Relaxed point defects in Y2Zr2O7 (Fd-3m)

Each is one defect in a periodic cell, named by the atoms that it adds and removes. Nearby atoms may have rearranged, and its site needn't be the most stable one. Unless it was free, the lattice is the bulk crystal's, which may come from another functional.

O in place of one Zr atom (O57Y16Zr15, charge +1, atomic moments summing to 0.8 μB), loosely relaxed in r2SCAN:
88
Lattice="0 10.4928 0 -10.4928 0 0 0 0 10.4928" pbc="T T T"
Zr -5.273 0.082 0.048
Y -2.608 7.851 0.038
Y -5.216 5.172 0.068
O -6.575 9.194 0.919
O -1.305 3.895 0.958
O -3.952 3.567 1.228
O -9.205 1.262 1.285
O -1.71 1.285 1.296
O -9.159 4.239 1.313
O -0.89 6.533 1.284
O -6.907 6.574 1.331
O -9.177 8.761 1.312
O -3.945 9.54 1.289
O -6.184 1.347 1.37
O -3.905 6.55 1.366
O -1.311 9.149 1.629
O -6.479 3.994 1.8
Y -5.241 8.003 2.496
Y -0.009 2.536 2.639
Y -2.555 5.12 2.571
Zr -7.918 5.178 2.564
Zr -0.025 7.84 2.623
Y -7.891 10.485 2.589
Zr -2.618 10.458 2.615
Zr -5.149 2.719 2.75
O -3.943 1.215 3.59
O -9.145 6.577 3.575
O -1.281 0.921 3.888
O -3.96 3.907 3.861
O -1.174 3.899 3.936
O -1.459 6.889 3.876
O -3.519 9.047 3.859
O -9.567 9.191 3.918
O -6.577 9.233 3.907
O -6.467 1.81 4.027
O -8.709 3.985 3.99
O -6.524 6.338 4.011
O -9.121 1.345 4.31
O -4.336 6.673 4.477
O -5.5 5.981 4.996
Y -5.269 0.034 5.245
Zr -10.444 0.077 5.217
Y -2.661 2.651 5.204
Y -7.994 8.009 5.246
Zr -7.75 2.726 5.335
Y -10.431 5.193 5.254
Zr -2.573 7.924 5.311
O -1.281 9.168 6.141
O -5.985 6.629 6.182
O -6.917 1.226 6.547
O -9.276 3.58 6.529
O -6.632 3.907 6.527
O -1.676 6.54 6.544
O -9.198 9.541 6.549
O -3.944 1.285 6.557
O -0.951 1.277 6.556
O -3.942 4.079 6.556
O -9.131 6.56 6.578
O -3.918 8.882 6.564
O -6.613 9.073 6.939
O -1.401 3.899 6.952
Y -5.292 2.655 7.835
Y -2.629 0.04 7.866
Zr -0.035 2.595 7.852
Y -7.923 5.129 7.929
Zr -2.643 5.284 7.862
Y -10.453 7.861 7.884
Zr -5.178 7.934 7.909
Zr -7.875 10.461 7.873
O -9.192 1.292 8.778
O -3.956 6.549 8.831
O -6.635 6.917 8.996
O -3.552 3.912 9.119
O -6.598 0.927 9.205
O -1.315 1.64 9.173
O -9.537 3.898 9.175
O -1.327 6.132 9.171
O -1.337 9.138 9.158
O -8.861 9.153 9.178
O -4.354 9.181 9.198
O -6.563 3.908 9.318
O -3.933 1.283 9.545
O -9.21 6.536 9.597
Y -7.867 2.536 10.467
Zr -2.63 2.592 10.459
Zr -0.012 5.2 10.477
Zr -7.865 7.839 10.46
Y -0.015 10.436 10.479

O in place of one Zr atom (O57Y16Zr15, charge +5, atomic moments summing to 0.9 μB), loosely relaxed in r2SCAN:
88
Lattice="0 10.4928 0 -10.4928 0 0 0 0 10.4928" pbc="T T T"
Y -5.241 5.19 0.034
Zr -5.25 10.413 0.032
Zr -0.002 5.231 0.06
Y -2.573 7.932 0.116
O -1.33 3.916 0.926
O -6.594 9.174 0.974
O -9.185 1.266 1.296
O -6.158 1.29 1.342
O -1.694 1.304 1.312
O -0.929 6.545 1.34
O -6.895 6.55 1.288
O -3.905 6.553 1.315
O -9.218 8.757 1.296
O -3.945 9.53 1.35
O -3.908 3.593 1.434
O -9.222 4.238 1.4
O -6.534 3.941 1.693
O -1.328 9.179 1.662
Y -0.109 2.513 2.506
Y -2.443 5.241 2.488
Y -5.25 7.998 2.516
Zr -5.311 2.553 2.604
Zr -7.9 5.214 2.558
Y -7.868 10.459 2.592
Zr -2.634 10.475 2.637
Zr -0.024 7.88 2.651
O -9.204 6.56 3.549
O -3.868 1.39 3.577
O -1.264 0.886 3.92
O -1.215 3.894 3.895
O -6.536 6.46 3.937
O -1.499 6.928 3.893
O -9.508 9.213 3.916
O -6.549 9.24 3.92
O -6.519 1.643 3.985
O -3.55 9.16 3.958
O -8.442 4.134 4.147
O -9.19 1.406 4.318
O -4.273 3.929 4.331
O -4.362 6.671 4.515
O -5.596 6.051 4.941
Y -2.371 2.402 5.227
Zr -7.862 2.56 5.231
Y -10.396 5.233 5.221
Zr -10.441 10.483 5.24
Y -5.201 0.001 5.259
Y -7.961 8.037 5.252
Zr -2.599 7.92 5.351
O -4.496 4.053 5.677
O -5.735 3.736 6.093
O -6.115 6.579 6.169
O -1.272 9.16 6.173
O -0.878 1.271 6.565
O -3.869 1.354 6.597
O -9.071 3.616 6.632
O -1.673 6.532 6.576
O -9.167 6.593 6.582
O -3.902 8.918 6.613
O -9.173 9.556 6.562
O -6.902 1.434 6.679
O -1.458 3.856 6.87
O -6.565 9.184 6.882
Y -2.568 0.028 7.896
Zr -10.492 2.63 7.87
Y -10.466 7.931 7.867
Zr -5.209 7.915 7.869
Zr -7.87 10.49 7.883
Zr -2.538 5.282 7.956
Y -5.258 2.375 8.111
Y -8.06 5.274 8.075
O -4.113 6.362 8.557
O -9.178 1.333 8.797
O -6.702 6.975 8.967
O -3.609 3.826 9.066
O -1.318 1.72 9.18
O -9.589 3.935 9.229
O -6.602 3.9 9.189
O -8.833 9.193 9.182
O -1.318 9.166 9.186
O -6.57 0.874 9.253
O -1.396 6.153 9.27
O -4.324 9.036 9.269
O -3.919 1.208 9.599
O -9.248 6.558 9.582
Y -7.933 2.566 10.463
Zr -2.645 2.599 10.491
Zr -7.884 7.87 10.475
Y -10.469 10.446 10.479

Y in place of one O atom (O55Y17Zr16, charge +1), loosely relaxed in r2SCAN:
88
Lattice="0 10.4928 0 -10.4928 0 0 0 0 10.4928" pbc="T T T"
Zr -2.814 2.554 0.071
Y -2.54 8.1 0.214
O -1.396 3.977 0.902
O -9.275 4.298 1.182
O -6.451 9.429 1.205
O -3.69 9.838 1.209
O -9.094 1.3 1.325
O -1.49 1.379 1.259
O -6.644 3.787 1.33
O -3.955 3.912 1.28
O -0.986 6.56 1.316
O -3.973 6.696 1.288
O -6.959 6.549 1.351
O -8.97 8.626 1.573
O -1.114 9.202 1.72
Y -0.016 2.766 2.443
Zr -7.944 5.057 2.507
Y -2.513 5.26 2.477
Zr -2.256 0.112 2.645
Zr -10.42 7.717 2.642
Y -5.191 0.064 2.679
Zr -5.174 3.152 2.678
Y -5.479 7.4 2.701
Y -8.271 10.298 2.789
O -3.665 1.645 3.116
O -8.655 3.519 3.642
O -6.183 5.134 3.571
O -6.351 1.648 3.743
O -9.087 6.396 3.664
O -1.167 4.023 3.864
O -1.419 6.976 3.927
O -1.04 1.071 3.961
O -3.898 4.096 4.01
O -6.605 9.097 3.956
O -3.557 9.507 3.953
O -9.74 9.046 4.093
O -4.268 6.833 4.434
O -8.853 0.926 4.685
Zr -7.774 2.546 5.207
Y -2.55 2.667 5.189
Zr -2.749 7.968 5.231
Y -0.267 5.406 5.342
Zr -5.147 5.21 5.378
Y -8.087 7.97 5.463
Zr -10.484 10.461 5.461
Y -5.377 10.332 5.607
O -6.505 3.872 6.176
O -1.382 9.14 6.248
O -3.9 1.272 6.394
O -9.152 3.531 6.391
O -2.069 6.45 6.4
O -6.438 6.556 6.353
O -1.001 1.289 6.646
O -3.924 4.097 6.568
O -4.054 8.871 6.626
O -6.796 1.26 6.656
O -9.373 6.589 6.681
O -1.3 3.986 6.842
O -9.25 9.487 6.792
O -6.716 9.113 6.85
Y -7.835 5.158 7.641
Y -5.195 2.604 7.816
Zr -10.488 2.703 7.806
Y -2.637 10.437 7.77
Zr -2.701 5.204 7.892
Zr -5.448 7.902 7.997
Zr -7.756 10.443 8.101
Y -10.42 7.973 8.156
O -4.294 6.269 8.457
O -9.183 1.4 8.757
O -6.572 3.947 9.009
O -9.533 4.112 9.02
O -1.426 6.283 9.122
O -6.757 6.765 9.146
O -3.622 3.86 9.209
O -4.092 8.882 9.248
O -1.312 9.348 9.234
O -3.877 1.191 9.273
O -1.28 1.984 9.25
O -6.592 1.171 9.365
O -8.961 9.339 9.404
O -9.347 6.81 9.828
Zr -5.212 10.379 10.161
Y -0.023 0.299 10.34
Y -7.945 2.751 10.322
Y -5.301 5.233 10.317
Zr -0.083 5.31 10.37
Zr -7.737 8.043 10.483

Y in place of one O atom (O55Y17Zr16, charge +3), loosely relaxed in r2SCAN:
88
Lattice="0 10.4928 0 -10.4928 0 0 0 0 10.4928" pbc="T T T"
Zr -7.847 7.948 0
Zr -2.807 2.556 0.067
Y -2.624 8.008 0.073
O -1.371 3.937 0.863
O -6.486 9.504 1.052
O -3.73 9.868 1.142
O -9.261 4.276 1.195
O -9.116 1.301 1.319
O -1.495 1.363 1.258
O -3.928 3.876 1.318
O -0.984 6.517 1.319
O -6.941 6.581 1.342
O -6.651 3.777 1.424
O -3.96 6.673 1.351
O -9.017 8.64 1.511
O -1.153 9.157 1.615
Y -0.017 2.727 2.464
Zr -7.938 5.116 2.49
Y -2.54 5.256 2.536
Zr -2.278 0.044 2.578
Zr -5.184 2.967 2.615
Zr -10.476 7.729 2.618
Y -5.202 10.425 2.695
Y -5.41 7.35 2.801
Y -8.264 10.359 2.754
O -3.728 1.484 3.246
O -6.484 1.576 3.612
O -6.301 5.439 3.647
O -9.048 6.514 3.615
O -8.809 3.766 3.763
O -3.53 9.299 3.824
O -1.275 3.935 3.863
O -1.323 6.867 3.947
O -1.152 1.01 3.956
O -9.762 9.097 4.018
O -6.596 9.079 4.037
O -4.102 3.933 4.056
O -4.044 6.631 4.4
O -9.016 1.11 4.473
Y -2.621 2.549 5.105
Zr -7.845 2.62 5.165
Zr -2.639 7.922 5.195
Y -0.133 5.199 5.289
Y -8.154 7.849 5.271
Zr -10.477 0.006 5.384
Zr -5.212 5.201 5.351
Y -5.406 10.311 5.766
O -6.607 3.948 6.214
O -1.324 9.169 6.248
O -3.959 1.273 6.443
O -9.24 3.45 6.41
O -6.327 6.72 6.392
O -6.94 1.277 6.53
O -1.819 6.567 6.55
O -4.039 8.715 6.49
O -0.987 1.305 6.596
O -9.318 6.525 6.59
O -9.054 9.503 6.603
O -3.996 4.262 6.654
O -1.341 3.978 6.859
O -6.309 9.458 7.662
Y -5.232 2.697 7.849
Zr -0.074 2.703 7.837
Y -7.876 5.287 7.827
Y -2.541 0.087 7.859
Zr -2.647 5.221 7.894
Zr -5.212 7.761 7.914
Y -0.138 7.822 7.913
Zr -7.937 0.131 7.997
O -9.261 1.426 8.838
O -3.995 6.46 8.856
O -9.552 4.081 9.032
O -6.57 4.026 9.088
O -1.343 6.255 9.139
O -3.929 1.303 9.243
O -1.371 1.757 9.178
O -3.598 3.9 9.215
O -6.608 6.9 9.165
O -4.11 9.058 9.186
O -1.278 9.25 9.179
O -6.65 1.195 9.334
O -8.806 9.353 9.35
O -9.241 6.704 9.664
Zr -5.185 0.009 10.153
Y -0.017 0.157 10.386
Y -7.97 2.757 10.356
Y -5.233 5.265 10.418
Zr -0.074 5.277 10.411

Y in place of one O atom (O55Y17Zr16, charge +5), loosely relaxed in r2SCAN:
88
Lattice="0 10.4928 0 -10.4928 0 0 0 0 10.4928" pbc="T T T"
Zr -2.484 2.612 0.007
Zr -7.88 8.009 0.008
Y -2.624 7.869 0.125
O -1.252 4.012 0.949
O -6.481 9.241 0.949
O -6.29 1.425 1.199
O -9.068 4.2 1.199
O -0.919 6.593 1.205
O -3.901 9.573 1.205
O -1.089 1.341 1.279
O -9.151 9.404 1.279
O -3.772 3.437 1.366
O -3.964 6.531 1.372
O -7.059 6.722 1.368
O -6.419 4.074 1.535
O -1.464 9.029 2.031
Y -10.449 0.043 2.577
Y -7.383 0.053 2.568
Zr -5.226 2.714 2.571
Y -10.44 3.109 2.568
Zr -7.78 5.266 2.571
Y -2.76 5.166 2.701
Zr -0.115 7.555 2.74
Y -5.329 7.733 2.702
Zr -2.939 10.378 2.74
O -3.9 1.419 3.548
O -9.075 6.592 3.549
O -9.151 1.341 3.705
O -6.48 1.671 3.874
O -8.823 4.012 3.874
O -4.367 4.001 3.889
O -6.493 6.126 3.89
O -1.36 3.871 3.983
O -1.343 6.676 3.967
O -6.624 9.135 3.984
O -3.819 9.152 3.967
O -1.461 0.595 4.084
O -9.895 9.032 4.084
O -3.932 6.562 4.37
Zr -7.88 2.612 5.104
Y -2.625 2.5 5.248
Y -7.992 7.867 5.248
Zr -5.261 5.232 5.284
Zr -2.651 7.844 5.274
Y -0.075 5.165 5.384
Y -5.329 10.417 5.384
Zr -0.117 10.375 5.562
O -6.599 3.893 6.128
O -7.058 1.256 6.394
O -9.237 3.435 6.393
O -1.343 9.149 6.442
O -0.921 1.419 6.52
O -9.072 9.571 6.52
O -3.964 1.254 6.583
O -3.932 4.24 6.556
O -9.239 6.53 6.583
O -6.252 6.56 6.556
O -1.745 6.562 6.555
O -3.931 8.749 6.556
O -1.266 4.001 6.991
O -6.492 9.227 6.992
Zr -7.781 0.052 7.85
Zr -10.44 2.712 7.849
Y -5.172 2.697 7.798
Y -7.797 5.322 7.798
Zr -2.66 5.232 7.885
Zr -5.26 7.832 7.885
Y -2.762 10.415 7.95
Y -0.078 7.731 7.951
O -9.07 1.423 8.916
O -3.93 6.562 8.88
O -6.42 1.089 9.041
O -9.404 4.072 9.041
O -1.253 1.67 9.1
O -6.457 4.036 9.082
O -1.265 6.124 9.115
O -8.823 9.239 9.1
O -4.368 9.227 9.115
O -3.508 3.895 9.222
O -6.597 6.984 9.222
O -1.36 9.133 9.248
O -3.775 1.258 9.672
O -9.233 6.717 9.671
Y -10.44 0.052 10.008
Y -7.68 2.812 10.302
Zr -5.227 0.053 10.401
Zr -10.439 5.265 10.401
Y -5.171 5.318 10.42

Y in place of one O atom (O55Y17Zr16, charge +4, atomic moments summing to 0.6 μB), relaxed in r2SCAN:
88
Lattice="0 10.4928 0 -10.4928 0 0 0 0 10.4928" pbc="T T T"
Zr -7.86 7.94 0.005
Zr -2.76 2.532 0.087
Y -2.56 7.968 0.069
O -1.375 3.922 0.856
O -6.472 9.461 0.995
O -3.774 10.039 1.063
O -9.265 4.273 1.206
O -9.077 1.302 1.318
O -1.445 1.344 1.276
O -3.953 3.829 1.329
O -0.962 6.494 1.326
O -3.941 6.676 1.35
O -6.65 3.763 1.377
O -6.947 6.595 1.381
O -9.086 8.696 1.47
O -1.24 9.112 1.659
Y -10.471 2.7 2.492
Zr -7.928 5.091 2.48
Y -2.513 5.226 2.532
Y -5.278 0.002 2.624
Zr -2.336 0.055 2.569
Zr -10.483 7.723 2.623
Zr -5.207 3.12 2.741
Y -5.384 7.369 2.785
Y -8.305 10.344 2.768
O -3.773 1.563 3.076
O -6.173 5.165 3.549
O -9.008 6.527 3.598
O -6.471 1.634 3.654
O -8.802 3.785 3.782
O -3.644 9.335 3.787
O -1.232 3.92 3.857
O -1.344 6.863 3.945
O -1.237 0.968 4
O -9.773 9.094 4.021
O -6.62 9.115 4.001
O -3.983 3.971 4.123
O -9.083 1.152 4.416
O -4.098 6.666 4.414
Y -2.561 2.557 5.145
Zr -7.856 2.617 5.174
Zr -2.66 7.922 5.193
Y -0.129 5.198 5.289
Y -8.17 7.858 5.259
Zr -10.482 0.002 5.391
Zr -5.212 5.202 5.372
Y -5.381 10.327 5.747
O -6.623 3.953 6.206
O -1.342 9.17 6.249
O -3.94 1.273 6.44
O -9.247 3.458 6.425
O -6.355 6.756 6.359
O -6.945 1.241 6.517
O -1.846 6.571 6.546
O -4.092 8.703 6.456
O -0.963 1.296 6.619
O -9.33 6.532 6.582
O -9.008 9.519 6.589
O -4.04 4.286 6.701
O -1.367 3.955 6.833
Zr -0.072 2.706 7.843
Y -7.891 5.289 7.824
Y -2.514 0.087 7.887
Y -5.235 2.691 7.873
Zr -2.65 5.208 7.904
Zr -5.212 7.742 7.915
Y -0.14 7.819 7.911
O -6.171 9.567 7.948
Zr -7.927 0.143 8.024
O -9.266 1.416 8.842
O -4.041 6.41 8.826
O -9.555 4.08 9.034
O -6.563 4.044 9.071
O -3.985 8.988 9.15
O -1.375 1.761 9.191
O -3.547 3.874 9.237
O -1.369 6.277 9.16
O -6.623 6.912 9.165
O -1.233 9.254 9.194
O -3.953 1.289 9.285
O -8.796 9.337 9.334
O -6.649 1.246 9.35
O -9.25 6.692 9.654
Zr -5.209 10.373 9.998
Y -7.973 2.766 10.348
Y -10.47 0.129 10.412
Y -5.235 5.241 10.423
Zr -0.07 5.271 10.409

Zr in place of one O atom (O55Y16Zr17, charge +2), loosely relaxed in r2SCAN:
88
Lattice="0 10.4928 0 -10.4928 0 0 0 0 10.4928" pbc="T T T"
Zr -7.742 8.049 0.007
Zr -2.76 2.581 0.076
Y -2.54 8.056 0.184
O -1.393 3.983 0.958
O -9.276 4.301 1.194
O -3.777 9.762 1.244
O -9.107 1.33 1.321
O -1.505 1.355 1.282
O -6.646 3.775 1.308
O -3.975 3.866 1.291
O -6.939 6.572 1.349
O -0.994 6.552 1.342
O -3.965 6.664 1.272
O -6.46 9.483 1.255
O -8.997 8.695 1.544
O -1.159 9.184 1.714
Y -0.015 2.77 2.471
Zr -7.932 5.074 2.494
Y -2.533 5.26 2.528
Zr -5.216 0.029 2.646
Zr -2.294 0.081 2.636
Zr -10.404 7.736 2.631
Zr -5.21 3.128 2.672
Y -5.436 7.389 2.701
Y -8.268 10.348 2.792
O -3.801 1.558 2.936
O -6.149 5.104 3.535
O -6.387 1.5 3.598
O -8.62 3.54 3.637
O -9.049 6.426 3.651
O -1.166 4.028 3.904
O -1.373 6.994 3.947
O -6.571 9.121 3.914
O -3.685 9.488 3.894
O -1.168 1.057 4.008
O -3.916 3.958 4.037
O -9.731 9.068 4.091
O -4.156 6.719 4.333
O -8.939 0.998 4.636
Zr -7.812 2.562 5.22
Zr -2.749 7.951 5.214
Y -2.494 2.684 5.302
Zr -5.123 5.18 5.357
Y -0.257 5.436 5.35
Y -8.089 7.983 5.446
Zr -0.016 10.47 5.467
Y -5.378 10.317 5.587
O -6.487 3.857 6.143
O -1.415 9.153 6.22
O -6.379 6.556 6.322
O -3.901 1.256 6.407
O -9.138 3.547 6.391
O -2.084 6.463 6.402
O -6.809 1.257 6.621
O -3.917 4.119 6.602
O -4.068 8.829 6.59
O -0.994 1.296 6.697
O -9.346 6.608 6.681
O -6.72 9.111 6.85
O -9.254 9.509 6.781
O -1.285 4.008 6.865
Y -7.803 5.174 7.629
Y -5.189 2.598 7.827
Zr -10.467 2.719 7.826
Y -2.676 10.374 7.78
Zr -2.701 5.232 7.919
Zr -5.449 7.898 8.001
Zr -7.75 10.454 8.092
Y -10.389 7.98 8.175
O -4.262 6.314 8.543
O -9.168 1.405 8.757
O -6.558 3.951 8.992
O -9.502 4.145 9.022
O -1.411 6.306 9.136
O -6.783 6.771 9.121
O -3.603 3.875 9.223
O -4.072 8.934 9.208
O -1.299 9.35 9.235
O -3.847 1.208 9.338
O -1.211 2.073 9.316
O -6.576 1.182 9.367
O -8.942 9.343 9.388
O -9.354 6.832 9.884
Zr -5.22 10.376 10.183
Y -7.967 2.772 10.302
Y -5.294 5.23 10.326
Y -0.007 0.288 10.359
Zr -0.081 5.314 10.396

Zr in place of one O atom (O55Y16Zr17, charge +4), loosely relaxed in r2SCAN:
88
Lattice="0 10.4928 0 -10.4928 0 0 0 0 10.4928" pbc="T T T"
Zr -2.778 2.549 0.072
Y -2.595 7.965 0.062
O -1.371 3.929 0.86
O -9.263 4.298 1.186
O -6.432 9.575 1.197
O -3.774 9.914 1.178
O -9.118 1.311 1.311
O -1.498 1.347 1.273
O -3.937 3.812 1.328
O -0.98 6.506 1.33
O -6.916 6.583 1.32
O -3.947 6.656 1.343
O -6.652 3.757 1.4
O -9.009 8.644 1.504
O -1.174 9.14 1.619
Y -0.001 2.723 2.474
Zr -7.922 5.115 2.477
Y -2.548 5.248 2.545
Zr -2.273 0.032 2.591
Zr -5.211 2.967 2.64
Zr -10.458 7.73 2.617
Y -8.233 10.371 2.746
Zr -5.181 10.451 2.671
Y -5.394 7.364 2.789
O -3.773 1.451 3.198
O -6.431 1.434 3.545
O -6.246 5.379 3.593
O -9.026 6.507 3.607
O -8.745 3.726 3.721
O -3.638 9.324 3.799
O -1.264 3.942 3.865
O -1.173 1.007 3.974
O -1.32 6.889 3.95
O -9.75 9.098 4.018
O -6.55 9.12 3.997
O -4.103 3.887 4.089
O -4.023 6.615 4.38
O -9.008 1.118 4.475
Y -2.592 2.563 5.149
Zr -7.892 2.648 5.213
Zr -2.651 7.923 5.193
Zr -5.214 5.201 5.343
Y -0.177 5.244 5.3
Y -8.146 7.859 5.263
Zr -10.46 0.006 5.385
Y -5.39 10.322 5.75
O -6.632 3.982 6.212
O -1.323 9.166 6.227
O -9.269 3.476 6.397
O -6.321 6.758 6.351
O -6.914 1.302 6.528
O -3.945 1.278 6.457
O -1.825 6.57 6.544
O -4.02 8.732 6.505
O -0.981 1.294 6.608
O -9.322 6.541 6.576
O -9.034 9.509 6.612
O -4.023 4.272 6.67
O -1.374 3.965 6.84
O -6.257 9.51 7.714
Zr -0.095 2.702 7.845
Y -7.88 5.297 7.811
Y -2.547 0.079 7.866
Y -5.245 2.689 7.858
Zr -2.674 5.21 7.903
Zr -5.218 7.769 7.912
Y -0.182 7.812 7.872
Zr -7.922 0.145 7.997
O -9.263 1.436 8.816
O -4.026 6.441 8.841
O -9.573 4.097 9.019
O -6.576 4.035 9.076
O -6.636 6.901 9.132
O -1.37 1.759 9.185
O -3.572 3.887 9.224
O -1.376 6.27 9.151
O -4.117 9.022 9.235
O -1.267 9.248 9.174
O -3.936 1.29 9.304
O -6.65 1.217 9.357
O -8.742 9.396 9.39
O -9.274 6.722 9.643
Zr -5.211 10.476 10.157
Y -7.99 2.771 10.343
Y 0.001 0.147 10.392
Y -5.246 5.254 10.423
Zr -0.096 5.27 10.414
Zr -7.895 7.901 10.467

Zr in place of one O atom (O55Y16Zr17, charge +6), loosely relaxed in r2SCAN:
88
Lattice="0 10.4928 0 -10.4928 0 0 0 0 10.4928" pbc="T T T"
Y -2.61 7.912 0.039
Zr -2.788 2.553 0.257
O -6.638 9.765 0.93
O -1.355 3.904 0.955
O -4.041 9.563 1.113
O -1.403 1.303 1.324
O -9.064 1.394 1.306
O -9.239 4.285 1.275
O -6.643 3.782 1.357
O -3.943 3.977 1.378
O -0.948 6.479 1.393
O -3.921 6.643 1.357
O -6.943 6.691 1.413
O -9.226 8.86 1.371
O -1.428 9.039 1.805
O -4.091 1.477 1.929
Zr -2.452 0.063 2.496
Y -10.436 2.739 2.535
Zr -7.897 5.15 2.493
Zr -5.407 10.372 2.47
Y -2.485 5.282 2.624
Zr -10.486 7.762 2.631
Zr -5.229 3.118 2.659
Y -5.306 7.299 2.821
Y -8.365 10.422 2.751
O -6.383 1.466 3.43
O -6.09 5.146 3.51
O -8.958 6.599 3.585
O -6.625 9.124 3.79
O -3.978 9.739 3.786
O -8.788 3.922 3.885
O -1.226 3.919 3.954
O -1.224 6.878 4.041
O -9.749 9.146 4.011
O -1.574 0.869 4.109
O -4.047 3.643 4.169
O -9.271 1.304 4.301
O -3.912 6.508 4.318
Zr -7.911 2.624 5.224
Y -8.162 7.92 5.246
Zr -0.087 0.018 5.349
Y -10.445 5.178 5.254
Zr -2.563 7.819 5.333
Y -2.457 2.69 5.437
Zr -5.134 5.107 5.355
Y -5.263 10.374 5.652
O -6.519 3.836 6.179
O -4.244 8.559 6.249
O -7.035 1.091 6.33
O -6.309 6.623 6.338
O -1.381 9.21 6.313
O -9.144 3.499 6.513
O -9.066 9.555 6.546
O -3.894 1.268 6.57
O -9.282 6.581 6.601
O -0.872 1.352 6.667
O -3.912 4.253 6.695
O -1.933 6.588 6.657
O -1.255 4.022 6.923
Y -7.826 5.249 7.762
Zr -5.207 7.7 7.851
Zr -7.92 0.134 7.954
Y -2.421 0.145 7.995
Y -5.14 2.703 7.963
Zr -0.036 2.72 7.961
Zr -2.617 5.188 8.02
Y -10.491 7.892 8.037
O -6.187 9.516 7.997
O -9.222 1.389 8.874
O -4.03 6.428 8.867
O -3.902 9.018 8.972
O -9.493 4.091 9.106
O -6.53 4.064 9.061
O -1.334 6.265 9.217
O -6.628 6.964 9.164
O -8.835 9.261 9.202
O -6.578 1.267 9.255
O -1.371 1.856 9.254
O -3.586 3.842 9.292
O -1.199 9.271 9.295
O -3.91 1.227 9.477
O -9.266 6.711 9.774
Zr -5.215 10.284 9.851
Y -7.969 2.791 10.32
Y -5.238 5.285 10.432
Y -10.377 0.112 10.458
Zr -0.069 5.253 10.484
Zr -7.897 7.958 10.491

Zr in place of one O atom (O55Y16Zr17, charge -2, atomic moments summing to 1.6 μB), loosely relaxed in r2SCAN:
88
Lattice="0 10.4928 0 -10.4928 0 0 0 0 10.4928" pbc="T T T"
Zr -2.806 2.586 0.028
Zr -7.678 8.002 0.006
Y -2.593 7.967 0.01
O -1.302 3.885 0.74
O -6.425 9.347 1.179
O -3.734 9.711 1.17
O -9.162 1.316 1.326
O -1.623 1.357 1.277
O -3.918 3.854 1.341
O -9.217 4.345 1.277
O -6.858 6.477 1.35
O -0.981 6.524 1.273
O -3.937 6.68 1.287
O -6.645 3.749 1.465
O -8.957 8.607 1.528
O -1.095 9.224 1.559
Y -0.086 2.781 2.405
Zr -5.184 0.051 2.59
Zr -10.438 7.716 2.617
Zr -2.325 10.482 2.62
Zr -5.213 2.952 2.703
Zr -7.789 5.048 2.7
Y -2.66 5.405 2.67
Y -5.436 7.582 2.702
Y -8.223 10.34 2.789
O -3.72 1.483 3.384
O -9.347 6.302 3.601
O -1.565 7.224 3.748
O -6.417 1.468 3.77
O -8.936 3.697 3.843
O -1.284 4.023 3.846
O -3.717 9.345 3.846
O -1.086 1.011 3.901
O -6.576 9.201 3.933
O -4.036 4.019 4.017
O -6.761 6.313 4.028
O -9.637 9.023 4.069
O -4.116 6.59 4.245
O -8.92 1.043 4.577
Zr -7.679 2.611 5.123
Y -2.597 2.613 5.145
Zr -5.395 5.142 5.193
Zr -2.796 7.932 5.212
Y -10.369 5.013 5.271
Y -7.902 7.83 5.325
Zr -10.441 10.452 5.394
Y -5.393 10.415 5.549
O -1.462 9.23 6.092
O -9.193 3.437 6.431
O -6.624 3.927 6.352
O -1.951 6.529 6.398
O -3.906 1.341 6.45
O -0.968 1.31 6.572
O -4.028 4.279 6.585
O -9.23 6.506 6.593
O -6.224 6.54 6.597
O -4.089 8.875 6.554
O -6.818 1.29 6.658
O -6.715 9.105 6.821
O -9.269 9.492 6.775
O -1.309 3.965 6.895
Y -2.606 0.01 7.782
Zr -0.005 2.643 7.835
Y -5.216 2.693 7.836
Zr -2.697 5.285 7.805
Y -7.777 5.276 7.878
Zr -5.37 7.935 7.992
Y -10.363 7.881 8.056
Zr -7.769 10.423 8.071
O -9.217 1.327 8.792
O -3.989 6.536 8.824
O -9.496 4.003 9.092
O -1.276 6.234 9.067
O -4.027 9.111 9.123
O -1.27 9.242 9.122
O -1.349 1.747 9.187
O -3.594 3.924 9.187
O -6.534 3.965 9.158
O -6.581 6.769 9.217
O -3.953 1.291 9.278
O -6.655 1.156 9.391
O -8.93 9.259 9.384
O -9.156 6.674 9.621
Zr -5.221 10.413 10.186
Y -0.068 0.17 10.37
Y -7.963 2.737 10.384
Y -5.201 5.276 10.426
Zr 0.001 5.291 10.421
